Relaxed structures from a DFT study of the aqueous cleavage of the Si-O bond of SiF3-OSiH3 (a cluster model of SiO2) by water (helped by H2SO4); 3 further explicit waters, its parts already together

They can include metastable forms and fragments. Learned potentials proposed many of the starting structures.

The reactants' complex (3 F, 13 H, 9 O, 1 S and 2 Si atoms, singlet), relaxed in B3LYP-D4 in a continuum of water:
28
pbc="F F F"
F -4.269 1.04 -1.407
Si -2.832 0.407 -1.131
F -1.957 0.876 -2.366
F -2.323 1.149 0.174
O -3.006 -1.154 -0.983
Si -2.438 -2.699 -0.731
O 1.241 1.532 2.102
O 1.303 0.894 -1.713
S 0.917 -0.508 -1.528
O 2.16 -1.226 -0.835
O -0.214 -0.646 -0.602
O 0.738 -1.243 -2.762
O 3.303 0.188 1.136
O -0.307 -0.477 2.113
O 0.502 2.823 0.04
H -1.808 -2.788 0.601
H -1.504 -3.077 -1.808
H -3.637 -3.566 -0.777
H 0.558 0.755 2.181
H 2.091 1.086 1.799
H 1.035 3.617 -0.126
H 2.555 -0.677 -0.095
H 4.037 0.731 0.8
H 3.705 -0.415 1.785
H -0.32 -0.619 1.136
H -1.227 -0.296 2.362
H 0.763 2.176 -0.662
H 0.934 2.114 1.3

The products' complex (3 F, 13 H, 9 O, 1 S and 2 Si atoms, singlet), relaxed in B3LYP-D4 in a continuum of water:
28
pbc="F F F"
F 0.393 0.001 -3.911
Si 0.017 0.639 -2.46
F -0.757 1.942 -3.2
F 0.787 -0.68 -1.697
O -0.139 0.999 2.048
Si -1.613 1.782 2.031
O 2.013 1.252 0.653
O 1.841 -3.472 1.921
S 1.498 -2.3 1.158
O 1.284 -2.842 -0.32
O 2.552 -1.285 1.097
O 0.203 -1.695 1.552
O -1.416 0.159 -1.721
O 1.126 1.648 -1.709
O -1.887 -1.548 0.033
H -2.522 1.157 3.02
H -1.318 3.184 2.396
H -2.229 1.724 0.685
H 2.292 0.289 0.753
H 1.171 1.32 1.221
H -0.104 0.016 1.969
H 1.079 -2.088 -0.934
H -2.19 0.719 -1.892
H -1.668 -0.843 -0.722
H 1.02 2.594 -1.893
H 1.709 1.397 -0.318
H -2.072 -2.408 -0.388
H -1.071 -1.66 0.626

An intermediate (3 F, 13 H, 9 O, 1 S and 2 Si atoms, singlet), relaxed in B3LYP-D4 in a continuum of water:
28
pbc="F F F"
F 0.601 -1.034 2.009
Si 0.771 0.616 1.584
F 0.731 2.232 1.184
F 1.295 0.939 3.084
O 1.88 0.267 0.413
Si 2.932 -0.997 0.134
O -1.038 0.642 -2.078
O -2.438 -3.551 -0.502
S -1.585 -2.488 -0.037
O -0.496 -3.233 0.861
O -0.841 -1.788 -1.087
O -2.259 -1.53 0.861
O 1.322 1.517 -2.02
O -0.936 0.592 1.291
O -2.172 2.228 -0.264
H 3.862 -0.531 -0.918
H 2.197 -2.191 -0.334
H 3.675 -1.308 1.376
H -1.557 1.237 -1.459
H -0.057 1.016 -2.087
H -1.012 -0.278 -1.671
H 0.049 -2.562 1.337
H 1.628 1.256 -1.124
H 1.352 2.487 -2.038
H -1.478 -0.276 1.185
H -1.398 1.335 0.773
H -1.891 3.158 -0.32
H -3.138 2.244 -0.154

An intermediate (3 F, 13 H, 9 O, 1 S and 2 Si atoms, singlet), relaxed in B3LYP-D4 in a continuum of water:
28
pbc="F F F"
F -0.179 -1.602 1.385
Si 0.329 -0.05 1.931
F 0.834 1.454 2.511
F 0.64 -0.718 3.385
O -1.214 0.543 1.619
Si -1.834 2.072 1.945
O -2.663 -0.768 -0.051
O -1.109 -1.421 -1.959
S 0.08 -2.287 -1.883
O -0.156 -3.271 -0.655
O 0.229 -3.159 -3.021
O 1.284 -1.511 -1.552
O 1.963 0.908 -2.74
O 1.496 0.024 0.743
O 2.205 2.074 -0.546
H -1.776 2.352 3.395
H -3.242 2.007 1.496
H -1.108 3.104 1.174
H -2.044 -1.055 -0.821
H -3.048 -1.571 0.346
H -2.088 -0.298 0.66
H -0.18 -2.753 0.191
H 2.795 0.824 -3.233
H 1.737 -0.002 -2.435
H 1.458 -0.64 0.017
H 1.916 1.299 0.081
H 1.548 2.789 -0.464
H 2.128 1.657 -1.519

An intermediate (3 F, 13 H, 9 O, 1 S and 2 Si atoms, singlet), relaxed in B3LYP-D4 in a continuum of water:
28
pbc="F F F"
F -1.318 -1.132 2.778
Si -0.418 -0.929 1.443
F 0.942 -1.524 2.175
F -0.431 -2.129 0.342
O -2.019 -0.344 0.652
Si -3.549 -0.055 1.354
O 0.23 0.526 1.043
O 0.492 1.45 -2.499
S -0.865 1.658 -1.98
O -1.543 0.368 -1.736
O -1.641 2.586 -2.766
O -0.725 2.345 -0.56
O 1.719 -2.415 -1.485
O 2.443 0.017 -1.547
O 2.902 0.835 0.91
H -3.383 0.918 2.45
H -4.091 -1.339 1.835
H -4.353 0.5 0.247
H -0.33 1.696 0.11
H 1.211 0.631 1.142
H 0.981 -2.503 -0.853
H -1.897 -0.083 -0.333
H 2.416 -3.004 -1.154
H 2.665 0.332 -0.614
H 2.158 -0.978 -1.502
H 1.658 0.559 -1.883
H 3.497 0.276 1.438
H 3.248 1.739 0.99
